Relaxed crystal structures

Pd17Se15 (Pm-3m), relaxed in r2SCAN:
{"group": "Pm-3m", "cell": {"a": 10.695}, "sites": [["Pd", "1b", 0.5, 0.5, 0.5], ["Pd", "3d", 0.5, 0, 0], ["Pd", "6e", 0.2402, 0, 0], ["Pd", "24m", 0.3514, 0.3514, 0.1501], ["Se", "6f", 0.2586, 0.5, 0.5], ["Se", "12i", 0, 0.2301, 0.2301], ["Se", "12j", 0.5, 0.1694, 0.1694]]}

PdSe (P42/mmc), relaxed in r2SCAN:
{"group": "P4_2/mmc", "cell": {"a": 3.674, "c": 6.481}, "sites": [["Pd", "2c", 0, 0.5, 0], ["Se", "2e", 0, 0, 0.25]]}

Pd2Se (I4/mmm), relaxed in r2SCAN:
{"group": "I4/mmm", "cell": {"a": 3.929, "c": 16.08}, "sites": [["Pd", "8g", 0, 0.5, 0.0835], ["Se", "4e", 0, 0, 0.1715]]}

PdSe (P63/mmc), relaxed in r2SCAN:
{"group": "P6_3/mmc", "cell": {"a": 3.833, "c": 5.781}, "sites": [["Pd", "2a", 0, 0, 0], ["Se", "2c", "1/3", "2/3", 0.25]]}

PdSe (R-3m), relaxed in r2SCAN:
{"group": "R-3m", "cell": {"a": 3.774, "c": 19.323}, "sites": [["Pd", "6c", 0, 0, 0.3735], ["Se", "6c", 0, 0, 0.098]]}
